Relaxed structures from a DFT study of a proton bound to O at the 180° domain wall on (11-20) in wurtzite ZnO

They can include metastable forms and reference structures, such as a clean host or a free molecule. Learned potentials proposed many of the starting structures, and made any amorphous part.

The defect with the wall at one place (HO120Zn120, charge +1), relaxed in r2SCAN+rVV10:
241
Lattice="10.3901 0 0 0 11.1751 0 -0.0021 2.7935 24.3539" pbc="T T T"
O 2.783 3.079 0.852
Zn 4.811 3.089 0.857
O 7.979 3.078 0.853
Zn 10.006 3.089 0.861
O 0.186 4.933 0.856
Zn 2.214 4.922 0.862
O 5.382 4.932 0.855
Zn 7.41 4.923 0.863
O 2.783 8.665 0.855
Zn 4.811 8.675 0.862
O 7.979 8.665 0.855
Zn 10.006 8.675 0.863
O 0.185 10.52 0.856
Zn 2.213 10.509 0.861
O 5.382 10.518 0.853
Zn 7.41 10.509 0.862
Zn 4.774 0.281 2.444
Zn 9.969 0.281 2.449
Zn 2.176 2.14 2.443
Zn 7.373 2.14 2.446
Zn 4.774 5.869 2.447
Zn 9.969 5.87 2.45
Zn 2.176 7.728 2.448
Zn 7.372 7.728 2.449
O 2.804 0.283 2.458
O 7.999 0.283 2.46
O 0.206 2.139 2.459
O 5.402 2.137 2.451
O 2.804 5.871 2.459
O 7.999 5.871 2.461
O 0.206 7.727 2.461
O 5.402 7.725 2.458
O 2.801 3.075 4.063
Zn 4.771 3.076 4.05
O 7.997 3.075 4.065
Zn 9.967 3.078 4.061
O 0.203 4.938 4.072
Zn 2.173 4.934 4.062
O 5.399 4.935 4.067
Zn 7.369 4.935 4.065
O 2.801 8.661 4.069
Zn 4.771 8.662 4.061
O 7.996 8.66 4.07
Zn 9.966 8.662 4.065
O 0.204 10.523 4.07
Zn 2.174 10.52 4.06
O 5.399 10.52 4.062
Zn 7.369 10.52 4.064
O 0.199 2.143 5.681
Zn 2.168 2.138 5.657
O 5.403 2.139 5.663
Zn 7.373 2.139 5.662
O 2.799 5.866 5.681
Zn 4.769 5.87 5.665
O 7.993 5.865 5.685
Zn 9.963 5.871 5.671
O 0.202 7.73 5.684
Zn 2.172 7.726 5.668
O 5.396 7.728 5.678
Zn 7.366 7.726 5.669
O 2.8 11.455 5.678
Zn 4.77 11.455 5.658
O 7.995 11.454 5.681
Zn 9.964 11.457 5.667
Zn 4.768 3.082 7.246
O 2.801 3.081 7.275
O 7.995 3.073 7.291
Zn 9.966 3.075 7.284
O 0.196 4.934 7.298
Zn 2.166 4.936 7.282
O 5.396 4.934 7.292
Zn 7.368 4.933 7.291
O 2.798 8.661 7.291
Zn 4.769 8.665 7.279
O 7.994 8.661 7.29
Zn 9.963 8.67 7.283
O 0.198 10.529 7.295
Zn 2.166 10.515 7.274
O 5.404 10.52 7.275
Zn 7.375 10.518 7.287
O 0.217 2.146 8.894
Zn 2.251 2.114 8.854
O 5.356 2.13 8.863
Zn 7.389 2.116 8.859
O 2.765 5.873 8.892
Zn 4.79 5.905 8.856
O 7.972 5.862 8.904
Zn 9.991 5.896 8.873
O 0.169 7.738 8.897
Zn 2.195 7.721 8.877
O 5.382 7.736 8.886
Zn 7.41 7.712 8.877
O 2.777 11.441 8.888
Zn 4.802 11.451 8.855
O 7.979 11.457 8.9
Zn 10.007 11.481 8.881
Zn 5.301 3.145 10.494
Zn 0.333 3.173 10.526
O 2.349 3.068 10.6
O 7.416 3.087 10.578
Zn 8.016 4.925 10.617
O 10.05 4.948 10.618
Zn 2.813 4.963 10.616
O 4.841 4.984 10.608
Zn 0.2 8.673 10.61
O 2.23 8.654 10.614
Zn 5.424 8.654 10.605
O 7.452 8.659 10.608
Zn 2.813 10.485 10.588
O 4.84 10.5 10.576
Zn 8.014 10.505 10.606
O 10.047 10.539 10.617
Zn 2.949 2.143 12.209
O 4.983 2.149 12.213
Zn 7.236 2.144 12.207
H 9.298 2.179 12.245
O 10.263 2.163 12.219
Zn 0.255 5.893 12.219
O 2.225 5.876 12.221
Zn 5.472 5.892 12.211
O 7.441 5.862 12.222
Zn 2.859 7.739 12.213
O 4.831 7.745 12.222
Zn 8.048 7.732 12.213
O 10.019 7.744 12.224
Zn 5.364 11.333 12.215
Zn 0.361 11.358 12.21
O 7.385 11.419 12.219
O 2.315 11.464 12.218
O 2.333 3.072 13.825
Zn 8.07 4.943 13.84
O 10.043 4.939 13.834
Zn 2.868 4.978 13.84
O 4.835 4.989 13.835
Zn 0.259 8.661 13.845
O 2.229 8.655 13.833
O 7.436 8.662 13.831
Zn 8.068 10.519 13.839
O 10.041 10.542 13.822
Zn 0.386 3.147 13.946
Zn 5.376 3.145 13.945
O 7.397 3.089 13.857
Zn 5.468 8.645 13.853
Zn 2.859 10.505 13.87
O 4.827 10.509 13.87
O 10.042 2.155 15.437
O 7.44 5.867 15.443
O 10.024 7.743 15.449
O 7.447 11.459 15.438
Zn 2.867 2.126 15.488
O 4.835 2.129 15.484
Zn 8.069 2.142 15.458
Zn 0.257 5.888 15.468
O 2.228 5.869 15.451
Zn 5.472 5.889 15.476
Zn 2.857 7.733 15.46
O 4.828 7.737 15.458
Zn 8.053 7.735 15.457
Zn 5.478 11.447 15.474
Zn 0.259 11.456 15.463
O 2.229 11.454 15.453
Zn 0.256 3.079 17.089
O 2.227 3.078 17.062
Zn 5.47 3.078 17.101
O 7.439 3.073 17.056
Zn 2.86 4.939 17.071
O 4.832 4.934 17.057
Zn 8.055 4.939 17.072
O 10.026 4.939 17.058
Zn 0.259 8.668 17.076
O 2.229 8.664 17.061
Zn 5.453 8.666 17.08
O 7.424 8.664 17.059
Zn 2.859 10.521 17.079
O 4.83 10.527 17.068
Zn 8.051 10.523 17.073
O 10.022 10.53 17.059
Zn 2.853 2.144 18.688
O 4.824 2.142 18.684
Zn 0.258 5.872 18.684
O 2.229 5.869 18.67
Zn 5.45 5.87 18.684
O 7.422 5.869 18.67
Zn 2.852 7.731 18.683
O 4.824 7.729 18.675
Zn 8.048 7.731 18.681
O 10.019 7.731 18.671
Zn 0.258 11.455 18.686
O 2.228 11.459 18.674
Zn 5.451 11.456 18.692
O 7.422 11.457 18.671
Zn 8.049 13.316 18.687
O 10.02 13.316 18.677
Zn 0.255 3.078 20.295
O 2.224 3.076 20.287
Zn 5.451 3.078 20.3
O 7.421 3.076 20.285
Zn 2.852 4.936 20.29
O 4.822 4.937 20.284
Zn 8.048 4.936 20.289
O 10.018 4.937 20.282
Zn 0.254 8.663 20.291
O 2.224 8.662 20.284
Zn 5.45 8.663 20.293
O 7.42 8.662 20.283
Zn 2.852 10.522 20.292
O 4.822 10.522 20.289
Zn 8.047 10.522 20.29
O 10.017 10.523 20.285
Zn 0.251 5.87 21.905
O 2.221 5.872 21.892
Zn 5.447 5.871 21.904
O 7.417 5.872 21.892
Zn 2.848 7.729 21.905
O 4.819 7.727 21.895
Zn 8.044 7.729 21.905
O 10.014 7.727 21.894
Zn 0.251 11.457 21.906
O 2.221 11.459 21.895
Zn 5.447 11.456 21.908
O 7.417 11.459 21.893
Zn 2.848 13.316 21.907
O 4.819 13.313 21.898
Zn 8.044 13.316 21.906
O 10.014 13.314 21.895
Zn 0.213 3.088 23.493
O 2.24 3.078 23.499
Zn 5.41 3.089 23.493
O 7.438 3.078 23.499
Zn 2.81 4.922 23.489
O 4.838 4.931 23.495
Zn 8.007 4.923 23.49
O 10.035 4.933 23.497
Zn 0.213 8.675 23.493
O 2.241 8.665 23.498
Zn 5.41 8.676 23.492
O 7.437 8.665 23.498
Zn 2.811 10.509 23.492
O 4.838 10.519 23.499
Zn 8.007 10.51 23.492
O 10.034 10.52 23.499

The defect with the wall at one place (HO120Zn120, charge +1), relaxed in r2SCAN+rVV10:
241
Lattice="10.3901 0 0 0 11.1751 0 -0.0021 2.7935 24.3539" pbc="T T T"
O 2.782 3.078 0.857
Zn 4.81 3.09 0.86
O 7.977 3.079 0.851
Zn 10.005 3.087 0.864
O 0.184 4.932 0.857
Zn 2.212 4.922 0.863
O 5.38 4.934 0.854
Zn 7.409 4.924 0.858
O 2.782 8.666 0.856
Zn 4.811 8.677 0.861
O 7.977 8.667 0.851
Zn 10.005 8.675 0.863
O 0.184 10.52 0.856
Zn 2.212 10.51 0.862
O 5.381 10.521 0.853
Zn 7.41 10.512 0.858
Zn 4.773 0.283 2.446
Zn 7.371 2.142 2.445
Zn 4.773 5.87 2.447
Zn 2.176 7.728 2.45
Zn 7.372 7.73 2.446
O 2.802 0.284 2.46
O 7.998 0.285 2.457
Zn 9.969 0.282 2.451
O 0.205 2.14 2.465
Zn 2.176 2.142 2.452
O 5.4 2.141 2.458
O 2.802 5.87 2.462
O 7.998 5.873 2.456
Zn 9.969 5.869 2.452
O 0.205 7.727 2.461
O 5.401 7.727 2.458
O 2.798 3.073 4.077
Zn 4.769 3.077 4.06
O 7.997 3.076 4.065
Zn 9.967 3.075 4.071
O 0.202 4.936 4.075
Zn 2.172 4.935 4.066
O 5.397 4.936 4.069
Zn 7.368 4.936 4.059
O 2.8 8.661 4.071
Zn 4.771 8.664 4.062
O 7.996 8.664 4.067
Zn 9.967 8.662 4.066
O 0.202 10.524 4.073
Zn 2.173 10.521 4.063
O 5.399 10.524 4.066
Zn 7.369 10.524 4.061
O 0.2 2.141 5.695
Zn 2.172 2.139 5.678
O 5.395 2.143 5.679
Zn 7.367 2.144 5.662
O 2.799 5.866 5.687
Zn 4.771 5.87 5.67
O 7.993 5.871 5.676
Zn 9.965 5.868 5.678
O 0.203 7.729 5.685
Zn 2.174 7.729 5.674
O 5.397 7.73 5.68
Zn 7.369 7.733 5.669
O 2.799 11.454 5.681
Zn 4.77 11.455 5.666
O 7.993 11.46 5.681
Zn 9.964 11.454 5.676
O 2.782 3.067 7.314
Zn 4.752 3.078 7.266
O 7.995 3.082 7.285
Zn 9.967 3.076 7.292
O 0.197 4.936 7.303
Zn 2.167 4.933 7.282
O 5.388 4.935 7.296
Zn 7.358 4.941 7.271
O 2.796 8.658 7.301
Zn 4.767 8.666 7.277
O 7.996 8.664 7.29
Zn 9.966 8.662 7.285
O 0.197 10.528 7.304
Zn 2.167 10.518 7.276
O 5.397 10.525 7.288
Zn 7.368 10.521 7.278
Zn 2.143 2.142 8.918
O 5.389 2.144 8.894
Zn 7.355 2.133 8.853
O 2.784 5.851 8.918
Zn 4.755 5.878 8.892
O 8 5.876 8.888
Zn 9.972 5.867 8.911
O 0.199 7.725 8.91
Zn 2.169 7.716 8.901
O 5.402 7.725 8.893
Zn 7.373 7.738 8.896
O 2.794 11.47 8.892
Zn 4.763 11.461 8.88
O 7.99 11.461 8.906
Zn 9.961 11.453 8.909
O 0.17 2.151 8.951
Zn 4.761 3.138 10.427
O 2.777 3.059 10.542
O 7.911 3.081 10.51
Zn 9.893 3.099 10.5
O 0.149 4.91 10.534
Zn 2.182 4.911 10.505
O 5.37 4.957 10.512
Zn 7.393 4.974 10.474
O 2.78 8.645 10.509
Zn 4.806 8.651 10.485
O 7.975 8.671 10.508
Zn 10.004 8.681 10.493
O 0.218 10.525 10.508
Zn 2.252 10.492 10.468
O 5.354 10.512 10.489
Zn 7.393 10.509 10.492
Zn 7.164 2.223 12.044
Zn 2.908 2.119 12.24
O 5.038 2.161 12.189
Zn 0.212 5.904 12.231
O 2.239 5.866 12.22
Zn 5.424 5.904 12.232
O 7.453 5.872 12.215
Zn 2.814 7.714 12.233
O 4.846 7.744 12.228
Zn 8.011 7.726 12.23
O 10.039 7.746 12.223
Zn 0.334 11.364 12.243
Zn 5.325 11.352 12.224
O 2.345 11.452 12.213
O 7.42 11.488 12.199
O 10.145 2.124 12.287
H 9.24 1.988 12.615
O 2.33 3.067 13.827
O 7.413 3.07 13.786
Zn 8.061 4.927 13.811
O 10.037 4.941 13.832
Zn 2.868 4.975 13.827
O 4.834 4.969 13.835
Zn 0.246 8.662 13.837
O 2.219 8.655 13.831
Zn 5.463 8.651 13.84
O 7.433 8.687 13.82
O 10.025 10.541 13.827
Zn 8.044 10.555 13.797
Zn 5.405 3.13 13.935
Zn 0.391 3.162 13.946
Zn 2.853 10.498 13.864
O 4.821 10.514 13.864
Zn 8.056 2.15 15.418
O 10.035 2.159 15.428
O 2.227 5.864 15.443
O 7.44 5.867 15.421
O 4.826 7.737 15.449
Zn 8.047 7.739 15.441
O 10.018 7.745 15.446
O 2.222 11.452 15.447
O 7.444 11.462 15.429
Zn 2.869 2.12 15.493
O 4.835 2.13 15.474
Zn 0.255 5.894 15.465
Zn 5.472 5.889 15.469
Zn 2.855 7.728 15.457
Zn 5.48 11.448 15.472
Zn 0.251 11.461 15.466
O 7.437 3.074 17.03
O 7.421 8.664 17.048
Zn 0.249 3.08 17.082
O 2.223 3.077 17.059
Zn 5.468 3.081 17.093
Zn 2.857 4.939 17.066
O 4.831 4.936 17.051
Zn 8.052 4.943 17.055
O 10.023 4.941 17.053
Zn 0.255 8.668 17.072
O 2.227 8.661 17.055
Zn 5.45 8.665 17.073
Zn 2.854 10.52 17.074
O 4.825 10.526 17.062
Zn 8.048 10.524 17.06
O 10.02 10.53 17.058
Zn 2.85 2.145 18.686
O 4.822 2.143 18.676
Zn 8.045 2.144 18.667
O 10.016 2.142 18.671
Zn 0.255 5.872 18.68
O 2.227 5.868 18.667
Zn 5.448 5.87 18.68
O 7.42 5.868 18.658
Zn 2.85 7.73 18.68
O 4.821 7.73 18.67
Zn 8.045 7.731 18.672
O 10.017 7.732 18.669
Zn 0.254 11.456 18.684
O 2.226 11.458 18.67
Zn 5.449 11.456 18.686
O 7.42 11.458 18.661
Zn 0.251 3.078 20.291
O 2.222 3.076 20.284
Zn 5.449 3.079 20.294
O 7.42 3.075 20.271
Zn 2.85 4.937 20.288
O 4.821 4.938 20.281
Zn 8.045 4.937 20.28
O 10.016 4.938 20.28
Zn 0.251 8.664 20.289
O 2.222 8.662 20.282
Zn 5.448 8.664 20.288
O 7.419 8.662 20.276
Zn 2.85 10.522 20.29
O 4.82 10.524 20.284
Zn 8.044 10.523 20.282
O 10.015 10.524 20.283
Zn 0.249 5.87 21.904
O 2.22 5.872 21.892
Zn 5.445 5.871 21.903
O 7.416 5.871 21.886
Zn 2.847 7.73 21.904
O 4.817 7.728 21.892
Zn 8.042 7.73 21.899
O 10.013 7.727 21.893
Zn 0.249 11.457 21.905
O 2.219 11.459 21.893
Zn 5.445 11.457 21.905
O 7.416 11.459 21.887
Zn 2.846 13.317 21.906
O 4.817 13.315 21.894
Zn 8.041 13.318 21.897
O 10.012 13.315 21.892
Zn 0.211 3.088 23.492
O 2.24 3.079 23.498
Zn 5.407 3.091 23.491
O 7.436 3.079 23.492
Zn 2.808 4.923 23.492
O 4.837 4.934 23.496
Zn 8.007 4.924 23.486
O 10.035 4.933 23.498
Zn 0.212 8.675 23.492
O 2.24 8.665 23.498
Zn 5.407 8.677 23.49
O 7.435 8.666 23.493
Zn 2.809 10.51 23.492
O 4.837 10.521 23.497
Zn 8.006 10.511 23.487
O 10.034 10.52 23.498

The defect with the wall at one place (HO120Zn120, charge +1), relaxed in r2SCAN+rVV10:
241
Lattice="10.3901 0 0 0 11.1751 0 -0.0021 2.7935 24.3539" pbc="T T T"
O 2.788 3.078 0.866
Zn 4.816 3.09 0.865
O 7.983 3.078 0.858
Zn 10.012 3.087 0.864
O 0.189 4.932 0.861
Zn 2.217 4.923 0.871
O 5.385 4.934 0.862
Zn 7.414 4.922 0.866
O 2.787 8.666 0.864
Zn 4.815 8.677 0.868
O 7.983 8.665 0.86
Zn 10.011 8.675 0.865
O 0.189 10.52 0.858
Zn 2.216 10.511 0.87
O 5.386 10.521 0.859
Zn 7.414 10.509 0.864
O 2.807 0.284 2.469
Zn 4.778 0.282 2.452
O 8.003 0.283 2.463
Zn 9.974 0.282 2.451
O 0.211 2.14 2.464
Zn 2.182 2.142 2.46
O 5.406 2.14 2.462
Zn 7.377 2.141 2.451
O 2.807 5.87 2.471
Zn 4.778 5.871 2.454
O 8.003 5.871 2.465
Zn 9.974 5.869 2.454
O 0.21 7.727 2.464
Zn 2.181 7.729 2.458
O 5.405 7.727 2.465
Zn 7.376 7.729 2.454
O 2.803 3.074 4.085
Zn 4.774 3.078 4.062
O 8.001 3.075 4.072
Zn 9.972 3.078 4.066
O 0.207 4.938 4.077
Zn 2.178 4.936 4.077
O 5.402 4.937 4.076
Zn 7.373 4.935 4.069
O 2.805 8.661 4.08
Zn 4.775 8.663 4.069
O 8.001 8.662 4.075
Zn 9.972 8.664 4.068
O 0.208 10.524 4.073
Zn 2.179 10.522 4.074
O 5.403 10.523 4.072
Zn 7.373 10.521 4.066
O 0.207 2.142 5.685
Zn 2.178 2.143 5.69
O 5.401 2.143 5.681
Zn 7.373 2.143 5.671
O 2.803 5.867 5.699
Zn 4.775 5.87 5.677
O 7.996 5.867 5.69
Zn 9.968 5.871 5.677
O 0.206 7.731 5.688
Zn 2.178 7.73 5.684
O 5.402 7.729 5.686
Zn 7.373 7.729 5.677
O 2.804 11.457 5.695
Zn 4.774 11.456 5.671
O 7.998 11.457 5.686
Zn 9.969 11.456 5.672
O 2.786 3.073 7.327
Zn 4.755 3.08 7.264
O 8 3.076 7.298
Zn 9.974 3.079 7.275
O 0.2 4.941 7.304
Zn 2.171 4.942 7.303
O 5.393 4.935 7.306
Zn 7.366 4.938 7.291
O 2.802 8.663 7.308
Zn 4.772 8.665 7.283
O 7.997 8.661 7.301
Zn 9.968 8.668 7.285
O 0.204 10.53 7.298
Zn 2.175 10.524 7.297
O 5.399 10.526 7.295
Zn 7.369 10.519 7.282
Zn 2.168 2.149 8.94
O 5.388 2.128 8.882
Zn 7.353 2.119 8.863
O 0.188 2.158 8.929
O 2.783 5.867 8.936
Zn 4.751 5.89 8.887
O 7.996 5.865 8.914
Zn 9.968 5.893 8.893
O 0.205 7.745 8.911
Zn 2.176 7.74 8.915
O 5.396 7.738 8.908
Zn 7.368 7.728 8.9
Zn 4.743 11.447 8.885
O 2.778 11.461 8.927
O 8.001 11.451 8.909
Zn 9.972 11.46 8.892
Zn 4.818 3.131 10.421
Zn 9.831 3.161 10.412
O 7.892 3.068 10.529
O 0.186 4.94 10.525
Zn 2.162 4.926 10.546
O 5.389 4.97 10.522
Zn 7.355 4.976 10.53
Zn 4.759 8.65 10.517
O 2.79 8.687 10.537
O 8.003 8.654 10.527
Zn 9.976 8.661 10.521
O 0.197 10.54 10.53
O 5.401 10.514 10.493
Zn 7.37 10.498 10.493
O 2.811 3.07 10.57
Zn 2.178 10.555 10.56
H 0.983 1.986 11.743
O 0.078 2.123 12.069
Zn 7.316 2.119 12.117
O 2.769 5.872 12.142
Zn 4.798 5.903 12.125
O 7.984 5.866 12.138
Zn 10.011 5.904 12.126
O 0.184 7.745 12.135
Zn 2.212 7.726 12.127
O 5.376 7.743 12.13
Zn 7.408 7.714 12.125
Zn 4.898 11.352 12.132
Zn 9.89 11.363 12.115
O 7.878 11.451 12.144
O 5.185 2.161 12.168
O 2.801 11.49 12.157
Zn 3.065 2.226 12.315
O 2.31 3.082 13.847
O 7.447 3.059 13.815
O 10.073 4.91 13.823
O 4.852 4.957 13.846
O 7.44 8.645 13.849
O 2.247 8.672 13.849
Zn 0.329 3.098 13.856
Zn 5.463 3.139 13.931
Zn 8.041 4.912 13.852
Zn 2.829 4.974 13.884
Zn 0.219 8.682 13.864
Zn 5.414 8.651 13.872
Zn 2.829 10.511 13.864
O 4.868 10.513 13.868
Zn 7.969 10.492 13.889
O 10.003 10.525 13.85
Zn 8.079 2.141 15.44
O 10.052 2.151 15.407
Zn 0.25 5.867 15.446
O 7.438 5.852 15.439
O 10.023 7.725 15.447
Zn 0.261 11.454 15.449
Zn 2.867 2.134 15.504
O 4.833 2.145 15.463
O 2.222 5.877 15.47
Zn 5.467 5.879 15.465
Zn 2.848 7.739 15.461
O 4.82 7.725 15.464
Zn 8.053 7.717 15.457
O 2.233 11.461 15.451
Zn 5.459 11.461 15.477
O 7.428 11.47 15.465
O 7.44 3.067 17.043
Zn 0.255 3.076 17.065
O 2.227 3.082 17.072
Zn 5.47 3.079 17.091
Zn 2.864 4.941 17.086
O 4.834 4.935 17.061
Zn 8.056 4.933 17.076
O 10.025 4.936 17.055
Zn 0.256 8.662 17.073
O 2.226 8.665 17.067
Zn 5.455 8.666 17.081
O 7.426 8.658 17.057
Zn 2.854 10.521 17.079
O 4.825 10.526 17.069
Zn 8.055 10.518 17.081
O 10.026 10.528 17.054
Zn 2.855 2.144 18.695
O 4.827 2.143 18.678
O 10.022 2.142 18.663
Zn 0.257 5.868 18.679
O 2.229 5.872 18.681
Zn 5.451 5.87 18.687
O 7.423 5.867 18.671
Zn 2.853 7.733 18.688
O 4.825 7.731 18.678
Zn 8.048 7.729 18.683
O 10.019 7.729 18.673
Zn 0.258 11.454 18.682
O 2.229 11.46 18.677
Zn 5.452 11.455 18.692
O 7.423 11.454 18.676
Zn 8.05 13.315 18.679
Zn 0.255 3.076 20.286
O 2.225 3.076 20.292
Zn 5.453 3.078 20.297
O 7.424 3.073 20.28
Zn 2.853 4.936 20.299
O 4.824 4.937 20.288
Zn 8.05 4.935 20.291
O 10.02 4.937 20.282
Zn 0.255 8.663 20.292
O 2.226 8.664 20.291
Zn 5.451 8.664 20.296
O 7.422 8.661 20.287
Zn 2.853 10.523 20.296
O 4.823 10.524 20.292
Zn 8.049 10.521 20.295
O 10.02 10.525 20.284
Zn 0.253 5.869 21.905
O 2.224 5.873 21.902
Zn 5.449 5.87 21.909
O 7.42 5.87 21.895
Zn 2.851 7.73 21.911
O 4.822 7.728 21.9
Zn 8.046 7.728 21.908
O 10.017 7.727 21.897
Zn 0.253 11.457 21.906
O 2.224 11.46 21.9
Zn 5.449 11.458 21.912
O 7.42 11.459 21.898
Zn 2.851 13.317 21.913
O 4.822 13.316 21.899
Zn 8.047 13.317 21.904
O 10.017 13.315 21.892
Zn 0.218 3.087 23.492
O 2.245 3.079 23.506
Zn 5.412 3.09 23.497
O 7.44 3.078 23.499
Zn 2.812 4.924 23.5
O 4.841 4.934 23.502
Zn 8.011 4.922 23.493
O 10.038 4.932 23.5
Zn 0.218 8.675 23.496
O 2.245 8.666 23.506
Zn 5.412 8.677 23.497
O 7.44 8.665 23.502
Zn 2.813 10.511 23.499
O 4.842 10.521 23.504
Zn 8.01 10.509 23.495
O 10.038 10.52 23.501
